Relaxed structures: Fm-3m CrN(100) on I41/amd ZrSiO4(110)

3 cells of CrN(100) on 2 of ZrSiO4(110), with [01-1] along [001]; the film is strained by +4.3% and +3.9% in the plane and −4.5% along its normal. The learned potential PET-MAD placed the film on the substrate, for up to three pairs of terminations. DFT then relaxed up to 6 Å on each side of the interface, with the rest of the substrate held and the rest of the film rigid, and the same atoms of each slab alone.

The interface (66 Cr, 66 N, 64 O, 16 Si and 16 Zr atoms), relaxed in r2SCAN+rVV10:
228
Lattice="3.233 5.0422 0 -7.8639 5.0422 0 0 0 53.76" pbc="T T F"
O -0.949 3.938 7.041
O -3.264 8.98 7.041
O -1.353 1.093 7.055
O -3.668 6.136 7.055
Si -1.157 2.52 7.843
Si -3.473 7.562 7.843
Zr -5.092 5.04 8.086
Zr 0.456 5.04 8.086
O -2.511 2.237 8.786
O 0.185 2.816 8.8
O -4.826 7.279 8.786
O -2.131 7.858 8.8
O -3.645 4.628 9.495
O 1.903 4.628 9.495
O -6.543 5.46 9.486
O -0.994 5.46 9.486
Si -0.001 0.001 10.343
Zr -3.932 2.522 10.315
Zr 1.616 2.522 10.315
Si -2.317 5.043 10.343
O -0.136 1.362 11.203
O -2.176 3.679 11.198
O -2.451 6.404 11.203
O -4.491 8.722 11.198
O -4.95 3.677 11.798
O 0.598 3.677 11.798
O -5.228 6.406 11.795
O 0.321 6.406 11.795
Zr -1.158 2.521 12.663
Si -5.09 5.042 12.663
Si 0.459 5.042 12.663
Zr -3.473 7.563 12.663
O -6.394 4.604 13.525
O -0.846 4.604 13.525
O -3.785 5.481 13.525
O 1.763 5.481 13.525
O 0.312 2.083 14.137
O -2.628 2.959 14.137
O -2.003 7.125 14.137
O -4.943 8.002 14.137
Zr 0 0 14.999
Si -3.932 2.521 14.999
Si 1.616 2.521 14.999
Zr -2.315 5.042 14.999
O -4.078 3.889 15.86
O 1.471 3.889 15.86
O -6.101 6.195 15.86
O -0.553 6.195 15.86
O -1.012 1.153 16.473
O -1.304 3.889 16.473
O -3.327 6.195 16.473
O -3.619 8.932 16.473
Si -1.158 2.521 17.334
Zr -5.09 5.042 17.334
Zr 0.459 5.042 17.334
Si -3.473 7.563 17.334
O -2.462 2.083 18.195
O 0.147 2.959 18.195
O -4.777 7.125 18.195
O -2.169 8.002 18.195
O -3.62 4.604 18.808
O 1.929 4.604 18.808
O -6.56 5.481 18.808
O -1.011 5.481 18.808
Si 0 0 19.669
Zr -3.932 2.521 19.669
Zr 1.616 2.521 19.669
Si -2.315 5.042 19.669
O -0.126 1.374 20.515
O -2.14 3.67 20.535
O -2.491 6.414 20.536
O -4.506 8.708 20.516
O -4.97 3.708 21.098
O 0.338 6.376 21.098
O 0.671 3.63 21.215
O -5.304 6.454 21.216
Zr -1.065 2.499 22.023
Si -5.165 5.035 21.997
Si 0.529 5.048 21.998
Zr -3.567 7.582 22.023
O -6.515 4.569 22.765
O -0.808 4.617 22.838
O -3.827 5.465 22.836
O 1.876 5.512 22.77
O -2.601 2.861 23.349
O -2.033 7.221 23.352
O 0.184 2.141 23.918
O -4.833 7.934 23.919
Zr -2.317 5.041 24.148
Si -3.933 2.521 24.218
Zr -4.635 10.076 24.386
Si 1.606 2.515 24.836
O 1.339 4.241 24.959
O -5.978 5.834 24.953
O -3.76 3.89 25.081
O -0.874 6.196 25.077
N 1.598 2.503 26.721
N -4.631 10.052 26.749
N -1.064 4.169 26.908
Cr 1.135 4.629 26.862
Cr -5.733 5.485 26.858
N -3.586 5.897 26.908
N -2.581 1.71 27.021
Cr -0.617 2.197 26.967
Cr -3.207 3.825 26.989
Cr -1.376 6.332 26.999
Cr -3.998 7.923 26.968
N -2.045 8.351 27.02
N -0.548 1.983 28.897
Cr 1.574 2.454 28.909
Cr -1.067 4.136 28.942
N 1.058 4.52 28.916
Cr 3.185 4.972 28.885
N -5.814 5.372 28.919
Cr -3.669 5.803 28.944
N -4.214 7.878 28.896
N -3.189 3.697 28.975
N -1.563 6.194 28.973
Cr 0.58 6.644 28.982
Cr -2.058 8.341 28.985
N 1.51 2.354 30.939
N -4.737 9.918 30.946
Cr -0.604 1.942 30.989
Cr -3.232 3.618 30.993
N -1.107 4.026 30.988
Cr 1.017 4.454 30.968
Cr -5.855 5.303 30.966
N -3.738 5.723 30.991
Cr -1.61 6.134 30.994
N 0.514 6.552 31.017
Cr -4.23 7.824 30.991
N -2.126 8.235 31.015
N -0.656 1.86 33.024
Cr 1.462 2.28 33.024
N -3.278 3.54 33.024
Cr -1.159 3.961 33.024
N 0.96 4.381 33.024
Cr 3.079 4.801 33.024
N -5.899 5.221 33.024
Cr -3.78 5.641 33.024
N -1.661 6.061 33.024
Cr 0.458 6.482 33.024
N -4.283 7.742 33.024
Cr -2.164 8.162 33.024
Cr -0.715 1.768 35.003
N 1.404 2.189 35.003
Cr -3.336 3.449 35.003
N -1.217 3.869 35.003
Cr 0.901 4.289 35.003
N 3.02 4.71 35.003
Cr -5.958 5.13 35.003
N -3.839 5.55 35.003
Cr -1.72 5.97 35.003
N 0.399 6.39 35.003
Cr -4.341 7.651 35.003
N -2.222 8.071 35.003
N -0.774 1.677 36.982
Cr 1.345 2.097 36.982
N -3.395 3.358 36.982
Cr -1.276 3.778 36.982
N 0.843 4.198 36.982
Cr 2.962 4.618 36.982
N -6.016 5.039 36.982
Cr -3.897 5.459 36.982
N -1.778 5.879 36.982
Cr 0.341 6.299 36.982
N -4.4 7.56 36.982
Cr -2.281 7.98 36.982
Cr -0.832 1.586 38.961
N 1.287 2.006 38.961
Cr -3.453 3.267 38.961
N -1.334 3.687 38.961
Cr 0.784 4.107 38.961
N 2.903 4.527 38.961
Cr -6.075 4.947 38.961
N -3.956 5.367 38.961
Cr -1.837 5.788 38.961
N 0.282 6.208 38.961
Cr -4.458 7.468 38.961
N -2.339 7.889 38.961
N -0.891 1.494 40.94
Cr 1.228 1.915 40.94
N -3.512 3.175 40.94
Cr -1.393 3.595 40.94
N 0.726 4.016 40.94
Cr 2.845 4.436 40.94
N -6.133 4.856 40.94
Cr -4.014 5.276 40.94
N -1.895 5.696 40.94
Cr 0.223 6.117 40.94
N -4.517 7.377 40.94
Cr -2.398 7.797 40.94
Cr -0.949 1.403 42.919
N 1.17 1.823 42.919
Cr -3.57 3.084 42.919
N -1.452 3.504 42.919
Cr 0.667 3.924 42.919
N 2.786 4.344 42.919
Cr -6.192 4.765 42.919
N -4.073 5.185 42.919
Cr -1.954 5.605 42.919
N 0.165 6.025 42.919
Cr -4.575 7.286 42.919
N -2.456 7.706 42.919
N -1.008 1.312 44.898
Cr 1.111 1.732 44.898
N -3.629 2.993 44.898
Cr -1.51 3.413 44.898
N 0.609 3.833 44.898
Cr 2.728 4.253 44.898
N -6.25 4.673 44.898
Cr -4.131 5.094 44.898
N -2.013 5.514 44.898
Cr 0.106 5.934 44.898
N -4.634 7.194 44.898
Cr -2.515 7.615 44.898
Cr -1.066 1.221 46.877
N 1.053 1.641 46.877
Cr -3.688 2.901 46.877
N -1.569 3.321 46.877
Cr 0.55 3.742 46.877
N 2.669 4.162 46.877
Cr -6.309 4.582 46.877
N -4.19 5.002 46.877
Cr -2.071 5.422 46.877
N 0.048 5.843 46.877
Cr -4.692 7.103 46.877
N -2.573 7.523 46.877

The strained slab of Fm-3m CrN(100) alone (66 Cr and 66 N atoms), relaxed in r2SCAN+rVV10:
132
Lattice="3.233 5.0422 0 -7.8639 5.0422 0 0 0 33.6" pbc="T T F"
N 1.578 2.477 6.744
N -1.043 4.158 6.744
N 3.197 4.997 6.744
N -3.664 5.839 6.744
N 0.576 6.678 6.744
N -2.046 8.358 6.744
Cr -0.484 2.143 6.794
Cr -3.106 3.824 6.794
Cr 1.133 4.664 6.794
Cr -5.727 5.504 6.794
Cr -1.489 6.344 6.794
Cr -4.11 8.025 6.794
N -0.594 1.972 8.734
N -3.215 3.653 8.734
N 1.023 4.493 8.734
N -5.836 5.333 8.734
N -1.599 6.174 8.734
N -4.22 7.855 8.734
Cr 1.569 2.461 8.766
Cr -1.052 4.141 8.766
Cr 3.186 4.981 8.766
Cr -3.674 5.822 8.766
Cr 0.564 6.662 8.766
Cr -2.057 8.343 8.766
Cr -0.618 1.934 10.807
N 1.488 2.334 10.806
Cr -3.24 3.615 10.807
N -1.133 4.015 10.806
Cr 0.998 4.455 10.807
N 3.104 4.856 10.806
Cr -5.861 5.296 10.807
N -3.755 5.696 10.806
Cr -1.623 6.136 10.807
N 0.483 6.536 10.806
Cr -4.244 7.817 10.807
N -2.138 8.217 10.806
N -0.679 1.841 12.842
Cr 1.44 2.261 12.842
N -3.3 3.522 12.842
Cr -1.181 3.942 12.842
N 0.938 4.362 12.842
Cr 3.057 4.782 12.842
N -5.921 5.202 12.842
Cr -3.802 5.623 12.842
N -1.683 6.043 12.842
Cr 0.435 6.463 12.842
N -4.305 7.723 12.842
Cr -2.186 8.144 12.842
Cr -0.737 1.75 14.821
N 1.382 2.17 14.821
Cr -3.358 3.43 14.821
N -1.239 3.85 14.821
Cr 0.879 4.271 14.821
N 2.998 4.691 14.821
Cr -5.98 5.111 14.821
N -3.861 5.531 14.821
Cr -1.742 5.951 14.821
N 0.377 6.372 14.821
Cr -4.363 7.632 14.821
N -2.244 8.052 14.821
N -0.796 1.658 16.8
Cr 1.323 2.078 16.8
N -3.417 3.339 16.8
Cr -1.298 3.759 16.8
N 0.821 4.179 16.8
Cr 2.94 4.6 16.8
N -6.038 5.02 16.8
Cr -3.919 5.44 16.8
N -1.801 5.86 16.8
Cr 0.318 6.28 16.8
N -4.422 7.541 16.8
Cr -2.303 7.961 16.8
Cr -0.854 1.567 18.779
N 1.265 1.987 18.779
Cr -3.475 3.248 18.779
N -1.357 3.668 18.779
Cr 0.762 4.088 18.779
N 2.881 4.508 18.779
Cr -6.097 4.928 18.779
N -3.978 5.349 18.779
Cr -1.859 5.769 18.779
N 0.26 6.189 18.779
Cr -4.48 7.45 18.779
N -2.361 7.87 18.779
N -0.913 1.476 20.758
Cr 1.206 1.896 20.758
N -3.534 3.156 20.758
Cr -1.415 3.577 20.758
N 0.704 3.997 20.758
Cr 2.823 4.417 20.758
N -6.155 4.837 20.758
Cr -4.036 5.257 20.758
N -1.918 5.678 20.758
Cr 0.201 6.098 20.758
N -4.539 7.358 20.758
Cr -2.42 7.778 20.758
Cr -0.971 1.384 22.737
N 1.148 1.805 22.737
Cr -3.593 3.065 22.737
N -1.474 3.485 22.737
Cr 0.645 3.905 22.737
N 2.764 4.326 22.737
Cr -6.214 4.746 22.737
N -4.095 5.166 22.737
Cr -1.976 5.586 22.737
N 0.143 6.006 22.737
Cr -4.597 7.267 22.737
N -2.478 7.687 22.737
N -1.03 1.293 24.716
Cr 1.089 1.713 24.716
N -3.651 2.974 24.716
Cr -1.532 3.394 24.716
N 0.587 3.814 24.716
Cr 2.706 4.234 24.716
N -6.272 4.655 24.716
Cr -4.153 5.075 24.716
N -2.035 5.495 24.716
Cr 0.084 5.915 24.716
N -4.656 7.176 24.716
Cr -2.537 7.596 24.716
Cr -1.088 1.202 26.695
N 1.03 1.622 26.695
Cr -3.71 2.883 26.695
N -1.591 3.303 26.695
Cr 0.528 3.723 26.695
N 2.647 4.143 26.695
Cr -6.331 4.563 26.695
N -4.212 4.984 26.695
Cr -2.093 5.404 26.695
N 0.026 5.824 26.695
Cr -4.714 7.084 26.695
N -2.596 7.505 26.695
